Relaxed structures: P63/mmc Sr(10-10) on I41/a BaWO4(112)

4 cells of Sr(10-10) on 2 of BaWO4(112), with [1-21-3] along [1-10]; the film is strained by +1.9% and −4.8% in the plane and +0.7% along its normal. The learned potential PET-MAD placed the film on the substrate, for up to three pairs of terminations. DFT then relaxed up to 6 Å on each side of the interface, with the rest of the substrate held and the rest of the film rigid, and the same atoms of each slab alone.

The interface (Ba24O96Sr32W24), relaxed in r2SCAN+rVV10:
176
Lattice="0 7.9324 0 -14.8554 0 0 0 0 48" pbc="T T F"
O -14.087 6.299 7.231
O -6.659 6.299 7.231
O -10.067 6.53 8.027
O -2.64 6.53 8.027
O -12.178 0.56 8.252
O -4.75 0.56 8.252
O -9.509 1.484 8.569
O -2.081 1.484 8.569
W -10.593 0.067 8.855
W -3.166 0.067 8.855
Ba -10.501 4.049 8.902
Ba -3.073 4.049 8.902
O -7.915 4.368 8.937
O -0.487 4.368 8.937
W -14.314 5.858 8.879
W -6.886 5.858 8.879
Ba -14.332 1.808 8.971
Ba -6.904 1.808 8.971
O -12.716 5.38 9.553
O -5.288 5.38 9.553
O -7.519 7.299 9.769
O -0.091 7.299 9.769
O -12.099 2.469 10.509
O -4.671 2.469 10.509
O -10.669 7.617 10.611
O -3.241 7.617 10.611
O -7.858 2.504 11.373
O -0.43 2.504 11.373
O -10.049 4.383 11.544
O -2.621 4.383 11.544
O -14.829 5.342 12.046
O -7.401 5.342 12.046
W -12.172 2.002 12.229
W -4.744 2.002 12.229
W -8.468 3.934 12.245
W -1.04 3.934 12.245
Ba -12.183 5.97 12.205
Ba -4.755 5.97 12.205
Ba -8.479 7.89 12.243
Ba -1.052 7.89 12.243
O -13.238 0.581 12.377
O -5.81 0.581 12.377
O -10.58 1.574 12.915
O -3.152 1.574 12.915
O -12.812 3.406 13.125
O -5.385 3.406 13.125
O -9.982 6.358 13.862
O -2.554 6.358 13.862
O -8.557 3.557 13.982
O -1.129 3.557 13.982
O -13.154 6.51 14.719
O -5.726 6.51 14.719
O -7.959 0.409 14.93
O -0.531 0.409 14.93
O -12.717 1.423 15.411
O -5.29 1.423 15.411
W -13.781 0 15.599
W -6.354 0 15.599
Ba -10.067 1.983 15.599
Ba -2.64 1.983 15.599
Ba -13.781 3.966 15.599
Ba -6.354 3.966 15.599
W -10.067 5.949 15.599
W -2.64 5.949 15.599
O -11.131 4.526 15.787
O -3.704 4.526 15.787
O -8.462 5.54 16.268
O -1.034 5.54 16.268
O -10.694 7.372 16.479
O -3.267 7.372 16.479
O -7.864 2.392 17.215
O -0.436 2.392 17.215
O -13.867 7.523 17.336
O -6.439 7.523 17.336
O -11.036 2.543 18.073
O -3.609 2.543 18.073
O -13.269 4.375 18.283
O -5.841 4.375 18.283
O -10.599 5.389 18.764
O -3.172 5.389 18.764
Ba -11.663 0 18.952
Ba -4.236 0 18.952
W -7.949 1.983 18.952
W -0.522 1.983 18.952
W -11.663 3.966 18.952
W -4.236 3.966 18.952
Ba -7.949 5.949 18.952
Ba -0.522 5.949 18.952
O -9.013 0.56 19.14
O -1.586 0.56 19.14
O -13.772 1.574 19.621
O -6.344 1.574 19.621
O -8.576 3.406 19.832
O -1.149 3.406 19.832
O -13.174 6.358 20.569
O -5.746 6.358 20.569
O -11.749 3.557 20.689
O -4.321 3.557 20.689
O -8.919 6.51 21.426
O -1.491 6.51 21.426
O -11.139 0.422 21.621
O -3.719 0.421 21.669
O -8.467 1.417 22.153
O -1.06 1.403 22.158
W -9.546 0.002 22.299
Ba -13.245 1.992 22.307
Ba -5.832 2.012 22.34
Ba -2.125 3.921 22.324
Ba -9.524 3.978 22.318
W -13.263 5.944 22.298
W -5.803 5.948 22.303
W -2.121 7.913 22.329
O -14.333 4.529 22.485
O -6.873 4.532 22.523
O -11.656 5.527 22.957
O -4.2 5.522 22.965
O -13.858 7.379 23.181
O -6.377 7.385 23.204
O -10.997 2.401 23.931
O -9.64 7.522 24.037
O -3.784 2.398 24.087
O -2.205 7.505 24.067
O -14.267 2.551 24.744
O -6.743 2.554 25.024
O -1.615 4.42 24.98
O -9.004 4.449 25.064
O -13.804 5.433 25.43
Ba -7.451 0.043 25.553
Ba -14.82 0.053 25.62
W -14.851 3.998 25.624
O -6.377 5.42 25.578
Ba -3.74 5.846 25.614
Ba -11.205 5.956 25.593
W -11.076 2 25.67
W -3.761 1.993 25.829
W -7.442 4.007 25.817
O -12.106 0.554 25.865
O -4.7 0.486 26.254
O -9.464 1.697 26.408
O -2.086 1.671 26.358
O -11.805 3.408 26.503
O -4.345 3.384 26.801
O -14.847 3.588 27.372
O -7.576 3.796 27.626
Sr -12.721 3.877 28.739
Sr -1.348 2.02 28.756
Sr -4.944 7.867 28.798
Sr -8.822 1.856 28.999
Sr -8.644 5.662 29.014
Sr -5.116 3.834 29.225
Sr -1.382 5.997 29.826
Sr -12.491 7.837 29.836
Sr -3.268 1.108 32.273
Sr -14.417 2.962 32.348
Sr -10.729 4.88 32.271
Sr -6.966 7.007 32.273
Sr -10.705 1.014 33.454
Sr -6.991 2.997 33.454
Sr -3.277 4.98 33.454
Sr -14.419 6.963 33.454
Sr -5.131 0.024 35.913
Sr -1.418 2.007 35.913
Sr -12.559 3.99 35.913
Sr -8.845 5.973 35.913
Sr -12.561 0.021 37.235
Sr -8.847 2.004 37.235
Sr -5.133 3.987 37.235
Sr -1.42 5.97 37.235
Sr -3.278 1.012 39.615
Sr -14.419 2.996 39.615
Sr -10.706 4.979 39.615
Sr -6.992 6.962 39.615
Sr -10.709 1.008 40.879
Sr -6.995 2.991 40.879
Sr -3.281 4.974 40.879
Sr -14.423 6.957 40.879

The strained slab of P63/mmc Sr(10-10) alone (Sr32), relaxed in r2SCAN+rVV10:
32
Lattice="0 7.9324 0 -14.8554 0 0 0 0 25.6" pbc="T T F"
Sr -5.154 0.038 6.6
Sr -1.44 2.021 6.6
Sr -12.581 4.004 6.6
Sr -8.868 5.987 6.6
Sr -12.577 0.04 7.869
Sr -8.863 2.023 7.869
Sr -5.149 4.006 7.869
Sr -1.435 5.989 7.869
Sr -3.303 1.027 10.241
Sr -14.444 3.01 10.241
Sr -10.73 4.993 10.241
Sr -7.016 6.976 10.241
Sr -10.725 1.03 11.575
Sr -7.012 3.013 11.575
Sr -3.298 4.996 11.575
Sr -14.439 6.979 11.575
Sr -5.152 0.04 14.034
Sr -1.438 2.023 14.034
Sr -12.58 4.006 14.034
Sr -8.866 5.989 14.034
Sr -12.582 0.037 15.357
Sr -8.868 2.02 15.357
Sr -5.154 4.003 15.357
Sr -1.44 5.986 15.357
Sr -3.298 1.028 17.736
Sr -14.44 3.012 17.736
Sr -10.726 4.995 17.736
Sr -7.012 6.978 17.736
Sr -10.729 1.024 19
Sr -7.016 3.007 19
Sr -3.302 4.99 19
Sr -14.443 6.973 19
